Relaxed structures from a DFT study of interstitial Mo at the Lomer edge dislocation in Si (Fd-3m)

They can include metastable forms and reference structures, such as a clean host or a free molecule. Learned potentials proposed many of the starting structures, and made any amorphous part.

The defect in the dipole's cell (MoSi560, charge +1, net moment 1 μB), relaxed in r2SCAN:
561
Lattice="19.118 -19.3038 -1.9265 19.1181 19.3038 1.9234 0 0 15.3992" pbc="T T T"
Si 19.254 -17.196 0.031
Si 17.405 -15.839 0.003
Si 21.256 -15.829 0.011
Si 15.896 -11.681 -0.001
Si 19.628 -11.739 -0.001
Si 23.471 -11.728 -0.001
Si 12.13 -11.56 -0.002
Si 25.448 -10.369 -0.002
Si 10.197 -10.294 -0.001
Si 14.052 -10.294 -0.002
Si 17.783 -10.319 -0.001
Si 21.55 -10.345 -0.002
Si 8.274 -6.473 -0.001
Si 12.114 -6.472 -0.001
Si 15.823 -6.311 -0.001
Si 19.522 -6.196 -0.002
Si 23.379 -6.172 -0.002
Si 27.309 -6.061 -0.002
Si 31.194 -6.079 -0.003
Si 10.193 -5.238 -0.001
Si 6.491 -5.023 -0.001
Si 13.896 -5.023 -0.001
Si 17.573 -4.815 -0.002
Si 21.384 -4.807 -0.002
Si 33.252 -4.837 -0.002
Si 25.264 -4.745 -0.003
Si 29.254 -4.608 -0.003
Mo 33.628 -1.968 0
Si 9.01 -1.246 -0.001
Si 11.39 -1.246 -0.001
Si 5.433 -0.765 0
Si 14.977 -0.764 -0.002
Si 1.587 -0.715 0
Si 18.846 -0.708 -0.001
Si 22.716 -0.665 -0.002
Si 31.691 -0.586 -0.003
Si 26.653 -0.544 -0.002
Si 36.128 -0.535 -0.004
Si 35.651 -1.911 1.834
Si 18.865 -18.576 1.924
Si 17.586 -14.483 1.927
Si 21.414 -14.474 1.936
Si 19.537 -13.103 1.926
Si 23.409 -13.123 1.929
Si 15.831 -12.992 1.925
Si 10.196 -9.014 1.924
Si 14.049 -9.011 1.924
Si 17.78 -8.984 1.924
Si 21.545 -8.956 1.924
Si 25.438 -8.94 1.926
Si 29.297 -8.94 1.928
Si 8.264 -7.748 1.924
Si 12.126 -7.747 1.924
Si 15.892 -7.623 1.924
Si 19.623 -7.562 1.923
Si 23.461 -7.571 1.924
Si 27.361 -7.495 1.929
Si 10.196 -3.993 1.924
Si 6.589 -3.723 1.925
Si 13.806 -3.722 1.924
Si 17.385 -3.459 1.923
Si 21.206 -3.437 1.923
Si 33.313 -3.436 1.935
Si 25.139 -3.348 1.923
Si 29.233 -3.164 1.923
Si 8.509 -2.477 1.924
Si 11.885 -2.479 1.925
Si 4.995 -2.095 1.924
Si 15.4 -2.097 1.923
Si 19.192 -2.052 1.924
Si 23.042 -2.019 1.923
Si 27.025 -1.897 1.923
Si 7.948 1.897 1.925
Si 12.451 1.895 1.924
Si 3.954 2.027 1.928
Si 16.451 2.022 1.924
Si 20.307 2.056 1.924
Si 24.103 2.102 1.924
Si 34.553 2.069 1.916
Si 27.62 2.489 1.93
Si 10.199 3.111 1.925
Si 6.056 3.347 1.925
Si 14.345 3.343 1.924
Si 18.29 3.439 1.924
Si 22.116 3.464 1.924
Si 25.696 3.73 1.925
Si 32.956 3.705 1.913
Si 29.318 3.994 1.926
Si 8.255 7.481 1.924
Si 12.129 7.48 1.924
Si 16.037 7.571 1.924
Si 19.88 7.565 1.924
Si 23.612 7.626 1.923
Si 27.383 7.747 1.922
Si 10.191 8.921 1.924
Si 14.054 8.931 1.924
Si 17.955 8.958 1.924
Si 21.723 8.988 1.923
Si 25.458 9.01 1.923
Si 23.68 12.995 1.923
Si 16.104 13.136 1.924
Si 19.972 13.112 1.924
Si 18.104 14.498 1.924
Si 21.927 14.491 1.924
Si 31.428 -1.956 1.959
Si 31.02 2.486 1.951
Si 21.225 -15.859 3.849
Si 17.391 -15.844 3.847
Si 15.894 -11.68 3.85
Si 12.131 -11.564 3.846
Si 10.199 -10.297 3.847
Si 14.05 -10.294 3.849
Si 17.783 -10.319 3.849
Si 21.55 -10.345 3.85
Si 8.276 -6.474 3.85
Si 12.115 -6.473 3.849
Si 15.824 -6.311 3.849
Si 19.525 -6.195 3.848
Si 23.387 -6.169 3.848
Si 31.262 -6.038 3.846
Si 10.195 -5.238 3.849
Si 6.494 -5.024 3.849
Si 13.897 -5.023 3.849
Si 17.575 -4.815 3.848
Si 21.388 -4.806 3.848
Si 25.277 -4.741 3.85
Si 9.006 -1.245 3.849
Si 11.387 -1.245 3.849
Si 5.417 -0.764 3.85
Si 14.976 -0.765 3.848
Si 1.546 -0.705 3.85
Si 18.846 -0.709 3.849
Si 22.716 -0.666 3.849
Si 31.946 -0.559 3.843
Si 35.91 -0.639 3.823
Si 26.654 -0.545 3.85
Si 7.551 0.546 3.85
Si 12.843 0.545 3.849
Si 3.611 0.672 3.85
Si 16.783 0.669 3.849
Si 20.653 0.713 3.848
Si 24.522 0.768 3.849
Si 34.084 0.762 3.844
Si 28.113 1.243 3.847
Si 14.22 4.74 3.849
Si 18.112 4.81 3.849
Si 21.928 4.82 3.849
Si 33.03 5.013 3.841
Si 29.316 5.241 3.85
Si 12.157 6.034 3.85
Si 16.11 6.169 3.849
Si 19.975 6.199 3.849
Si 23.678 6.315 3.849
Si 27.393 6.473 3.848
Si 31.243 6.464 3.842
Si 17.956 10.349 3.848
Si 21.723 10.324 3.848
Si 25.458 10.294 3.848
Si 14.052 10.366 3.849
Si 16.032 11.731 3.848
Si 19.878 11.746 3.849
Si 23.614 11.682 3.848
Si 22.126 15.848 3.847
Si 18.292 15.883 3.83
Si 20.317 17.256 3.849
Si 19.208 -17.24 3.85
Si 19.627 -11.738 3.85
Si 23.472 -11.727 3.853
Si 25.449 -10.369 3.852
Si 27.332 -6.047 3.853
Si 33.349 -4.757 3.893
Si 29.29 -4.589 3.861
Si 30.494 1.234 3.853
Si 10.197 4.572 3.85
Si 6.175 4.743 3.851
Si 25.607 5.029 3.851
Si 8.236 6.035 3.851
Si 12.113 11.803 3.859
Si 18.857 -18.585 5.773
Si 17.578 -14.488 5.773
Si 21.399 -14.491 5.773
Si 19.531 -13.108 5.773
Si 23.399 -13.133 5.773
Si 15.827 -12.994 5.774
Si 10.199 -9.017 5.774
Si 14.049 -9.011 5.773
Si 17.781 -8.983 5.773
Si 21.548 -8.954 5.773
Si 25.446 -8.934 5.774
Si 29.309 -8.926 5.772
Si 8.266 -7.751 5.774
Si 12.127 -7.747 5.774
Si 15.892 -7.623 5.774
Si 19.625 -7.561 5.773
Si 23.466 -7.569 5.773
Si 27.37 -7.488 5.777
Si 10.195 -3.993 5.774
Si 6.586 -3.722 5.774
Si 13.805 -3.722 5.774
Si 17.386 -3.459 5.773
Si 21.211 -3.436 5.773
Si 25.155 -3.342 5.773
Si 33.472 -3.317 5.785
Si 29.301 -3.111 5.774
Si 8.507 -2.477 5.774
Si 11.884 -2.478 5.774
Si 4.991 -2.097 5.774
Si 15.401 -2.097 5.773
Si 19.195 -2.052 5.773
Si 23.05 -2.019 5.773
Si 35.583 -2.004 5.757
Si 27.048 -1.895 5.774
Si 31.558 -1.897 5.775
Si 7.943 1.896 5.774
Si 12.45 1.895 5.774
Si 3.943 2.024 5.775
Si 16.45 2.022 5.774
Si 20.306 2.056 5.773
Si 24.101 2.101 5.774
Si 34.52 2.095 5.77
Si 27.621 2.479 5.773
Si 31.004 2.474 5.773
Si 10.197 3.11 5.774
Si 6.049 3.344 5.775
Si 14.344 3.343 5.774
Si 18.29 3.439 5.774
Si 22.115 3.463 5.774
Si 25.699 3.724 5.773
Si 32.926 3.72 5.771
Si 29.314 3.989 5.771
Si 8.255 7.48 5.777
Si 12.13 7.482 5.775
Si 16.038 7.571 5.774
Si 19.879 7.566 5.773
Si 23.612 7.627 5.774
Si 27.383 7.747 5.774
Si 10.19 8.92 5.779
Si 14.056 8.934 5.775
Si 17.954 8.959 5.774
Si 21.723 8.989 5.773
Si 25.458 9.01 5.773
Si 23.683 12.995 5.772
Si 16.13 13.133 5.77
Si 19.976 13.121 5.768
Si 18.113 14.516 5.764
Si 21.933 14.492 5.772
Si 19.207 -17.24 7.696
Si 21.224 -15.86 7.696
Si 17.391 -15.844 7.698
Si 15.895 -11.68 7.697
Si 19.628 -11.738 7.695
Si 23.472 -11.727 7.693
Si 12.131 -11.563 7.702
Si 25.45 -10.368 7.695
Si 10.199 -10.297 7.701
Si 14.05 -10.295 7.698
Si 17.783 -10.319 7.697
Si 21.551 -10.345 7.696
Si 8.276 -6.474 7.699
Si 12.115 -6.473 7.698
Si 15.825 -6.31 7.698
Si 19.527 -6.194 7.698
Si 23.391 -6.167 7.697
Si 27.344 -6.036 7.697
Si 31.273 -6.029 7.697
Si 10.195 -5.238 7.699
Si 6.494 -5.024 7.699
Si 13.898 -5.023 7.699
Si 17.576 -4.815 7.698
Si 21.39 -4.806 7.698
Si 25.282 -4.74 7.697
Si 33.34 -4.737 7.698
Si 29.305 -4.574 7.697
Si 9.005 -1.245 7.698
Si 11.386 -1.245 7.699
Si 5.415 -0.764 7.699
Si 14.976 -0.765 7.698
Si 1.544 -0.706 7.699
Si 18.846 -0.709 7.698
Si 22.717 -0.666 7.698
Si 35.912 -0.656 7.696
Si 26.658 -0.543 7.697
Si 31.961 -0.541 7.697
Si 7.549 0.545 7.699
Si 12.843 0.545 7.699
Si 3.608 0.669 7.699
Si 16.783 0.669 7.698
Si 20.654 0.713 7.698
Si 24.524 0.767 7.698
Si 34.097 0.766 7.697
Si 28.118 1.244 7.697
Si 30.5 1.243 7.697
Si 10.196 4.571 7.699
Si 6.171 4.741 7.699
Si 14.22 4.741 7.699
Si 18.112 4.81 7.699
Si 21.927 4.82 7.698
Si 25.607 5.026 7.698
Si 33.018 5.021 7.697
Si 29.315 5.234 7.697
Si 8.233 6.034 7.7
Si 12.157 6.034 7.7
Si 16.11 6.169 7.699
Si 19.975 6.199 7.698
Si 23.679 6.314 7.698
Si 27.394 6.47 7.698
Si 31.235 6.469 7.697
Si 21.722 10.328 7.696
Si 25.458 10.295 7.698
Si 14.059 10.371 7.698
Si 17.959 10.351 7.698
Si 16.038 11.735 7.702
Si 23.615 11.683 7.697
Si 12.131 11.82 7.703
Si 19.877 11.752 7.695
Si 22.122 15.847 7.698
Si 18.296 15.875 7.696
Si 20.314 17.255 7.697
Si 18.864 -18.577 9.623
Si 17.585 -14.484 9.619
Si 21.413 -14.475 9.609
Si 19.536 -13.104 9.62
Si 23.409 -13.124 9.615
Si 15.831 -12.992 9.622
Si 10.196 -9.014 9.624
Si 14.05 -9.011 9.623
Si 17.781 -8.984 9.622
Si 21.548 -8.955 9.621
Si 25.444 -8.937 9.619
Si 29.309 -8.927 9.622
Si 8.264 -7.748 9.624
Si 12.127 -7.747 9.624
Si 15.893 -7.623 9.623
Si 19.624 -7.561 9.622
Si 23.465 -7.57 9.621
Si 27.368 -7.489 9.617
Si 10.195 -3.992 9.623
Si 6.586 -3.722 9.623
Si 13.805 -3.722 9.623
Si 17.387 -3.459 9.622
Si 21.211 -3.436 9.622
Si 25.155 -3.342 9.621
Si 33.472 -3.317 9.611
Si 29.301 -3.111 9.62
Si 8.507 -2.477 9.623
Si 11.884 -2.478 9.624
Si 4.991 -2.097 9.624
Si 15.401 -2.097 9.623
Si 19.195 -2.052 9.623
Si 23.05 -2.019 9.622
Si 35.583 -2.004 9.636
Si 27.048 -1.895 9.621
Si 31.558 -1.897 9.619
Si 7.943 1.895 9.623
Si 12.45 1.895 9.623
Si 3.943 2.024 9.623
Si 16.45 2.022 9.623
Si 20.306 2.056 9.623
Si 24.101 2.101 9.622
Si 34.52 2.095 9.624
Si 27.621 2.479 9.621
Si 31.004 2.474 9.622
Si 10.197 3.11 9.623
Si 6.048 3.343 9.623
Si 14.345 3.342 9.624
Si 18.29 3.439 9.623
Si 22.115 3.464 9.623
Si 25.699 3.724 9.622
Si 32.926 3.72 9.623
Si 29.314 3.989 9.624
Si 8.258 7.484 9.623
Si 12.132 7.483 9.623
Si 16.039 7.573 9.624
Si 19.88 7.567 9.623
Si 23.611 7.629 9.622
Si 27.383 7.747 9.621
Si 10.196 8.927 9.623
Si 14.058 8.936 9.624
Si 17.956 8.961 9.624
Si 21.721 8.993 9.622
Si 25.458 9.011 9.622
Si 23.683 12.995 9.623
Si 16.115 13.142 9.624
Si 19.977 13.116 9.623
Si 18.114 14.506 9.623
Si 21.931 14.491 9.623
Si 19.254 -17.196 11.515
Si 17.404 -15.839 11.543
Si 21.256 -15.829 11.534
Si 15.895 -11.681 11.548
Si 19.628 -11.739 11.546
Si 23.47 -11.729 11.544
Si 12.13 -11.56 11.549
Si 25.448 -10.37 11.544
Si 10.197 -10.294 11.549
Si 14.051 -10.294 11.549
Si 17.783 -10.319 11.547
Si 21.55 -10.345 11.546
Si 8.275 -6.473 11.549
Si 12.115 -6.472 11.548
Si 15.825 -6.311 11.548
Si 19.525 -6.195 11.547
Si 23.387 -6.169 11.546
Si 27.332 -6.048 11.541
Si 31.262 -6.038 11.548
Si 10.195 -5.238 11.548
Si 6.493 -5.023 11.549
Si 13.898 -5.023 11.548
Si 17.575 -4.815 11.547
Si 21.388 -4.806 11.547
Si 33.349 -4.757 11.503
Si 25.277 -4.742 11.544
Si 29.29 -4.59 11.533
Si 9.006 -1.245 11.548
Si 11.387 -1.245 11.549
Si 5.417 -0.764 11.548
Si 14.976 -0.765 11.548
Si 1.545 -0.705 11.549
Si 18.846 -0.709 11.548
Si 22.716 -0.666 11.547
Si 26.654 -0.545 11.545
Si 7.551 0.546 11.548
Si 12.843 0.545 11.548
Si 3.61 0.671 11.548
Si 16.783 0.669 11.548
Si 20.653 0.713 11.547
Si 24.522 0.768 11.547
Si 34.083 0.762 11.55
Si 28.113 1.243 11.547
Si 30.494 1.234 11.541
Si 10.197 4.572 11.547
Si 6.175 4.743 11.545
Si 14.22 4.74 11.548
Si 18.112 4.81 11.548
Si 21.927 4.82 11.548
Si 25.606 5.029 11.544
Si 29.316 5.241 11.544
Si 8.236 6.034 11.546
Si 12.158 6.035 11.547
Si 16.11 6.169 11.548
Si 19.975 6.199 11.548
Si 23.678 6.316 11.546
Si 27.393 6.473 11.547
Si 21.722 10.327 11.549
Si 25.458 10.294 11.548
Si 14.058 10.371 11.549
Si 17.959 10.351 11.549
Si 16.038 11.735 11.546
Si 23.615 11.683 11.548
Si 12.131 11.82 11.545
Si 22.121 15.847 11.548
Si 20.313 17.255 11.548
Si 31.946 -0.559 11.55
Si 35.91 -0.639 11.57
Si 33.03 5.013 11.553
Si 31.243 6.464 11.551
Si 19.877 11.752 11.551
Si 18.295 15.875 11.551
Si 31.428 -1.956 13.434
Si 31.019 2.486 13.444
Si 19.014 -18.47 13.472
Si 17.586 -14.488 13.472
Si 21.41 -14.478 13.472
Si 19.535 -13.104 13.472
Si 23.407 -13.125 13.471
Si 15.832 -12.994 13.473
Si 10.196 -9.014 13.473
Si 14.05 -9.01 13.473
Si 17.781 -8.984 13.473
Si 21.545 -8.956 13.471
Si 25.438 -8.94 13.469
Si 29.297 -8.94 13.466
Si 8.264 -7.748 13.474
Si 12.126 -7.747 13.473
Si 15.892 -7.622 13.473
Si 19.623 -7.562 13.472
Si 23.462 -7.571 13.47
Si 27.361 -7.495 13.466
Si 10.196 -3.993 13.473
Si 6.588 -3.722 13.474
Si 13.806 -3.722 13.473
Si 17.385 -3.46 13.472
Si 21.205 -3.437 13.472
Si 33.314 -3.434 13.46
Si 25.139 -3.348 13.471
Si 29.232 -3.164 13.471
Si 8.509 -2.477 13.473
Si 11.885 -2.479 13.473
Si 4.995 -2.095 13.475
Si 15.4 -2.097 13.473
Si 19.192 -2.052 13.473
Si 23.042 -2.019 13.472
Si 27.025 -1.897 13.472
Si 7.948 1.897 13.472
Si 12.451 1.895 13.473
Si 3.953 2.027 13.47
Si 16.451 2.022 13.473
Si 20.307 2.057 13.472
Si 24.103 2.102 13.471
Si 34.552 2.069 13.477
Si 27.62 2.489 13.464
Si 10.199 3.111 13.472
Si 6.056 3.347 13.472
Si 14.345 3.343 13.473
Si 18.29 3.439 13.473
Si 22.116 3.464 13.473
Si 25.696 3.731 13.47
Si 32.956 3.705 13.48
Si 29.318 3.994 13.469
Si 8.255 7.479 13.47
Si 12.13 7.481 13.472
Si 16.038 7.571 13.473
Si 19.879 7.566 13.473
Si 23.612 7.627 13.472
Si 27.383 7.747 13.473
Si 10.19 8.919 13.468
Si 14.056 8.933 13.472
Si 17.954 8.959 13.473
Si 21.723 8.989 13.472
Si 25.458 9.011 13.473
Si 23.683 12.995 13.473
Si 16.13 13.133 13.477
Si 19.976 13.121 13.479
Si 18.113 14.516 13.483
Si 21.932 14.492 13.474
Si 35.649 -1.913 13.559
Si 7.56 0.548 15.398
Si 12.844 0.545 15.398
Si 3.634 0.676 15.399
Si 16.783 0.67 15.398
Si 20.654 0.714 15.397
Si 34.175 0.725 15.397
Si 24.522 0.77 15.397
Si 28.09 1.263 15.397
Si 30.47 1.33 15.397
Si 10.197 4.571 15.398
Si 6.174 4.743 15.398
Si 14.22 4.74 15.398
Si 18.112 4.809 15.398
Si 21.928 4.82 15.398
Si 25.607 5.028 15.397
Si 33.024 5.019 15.397
Si 29.318 5.236 15.397
Si 8.236 6.035 15.398
Si 12.157 6.034 15.398
Si 16.11 6.169 15.398
Si 19.975 6.198 15.398
Si 23.679 6.315 15.397
Si 27.395 6.471 15.397
Si 31.239 6.469 15.396
Si 17.956 10.349 15.399
Si 21.723 10.324 15.398
Si 25.458 10.295 15.398
Si 14.052 10.366 15.399
Si 16.032 11.731 15.4
Si 19.878 11.746 15.398
Si 23.614 11.683 15.397
Si 12.113 11.802 15.389
Si 22.126 15.847 15.399
Si 18.292 15.883 15.417
Si 20.317 17.256 15.396
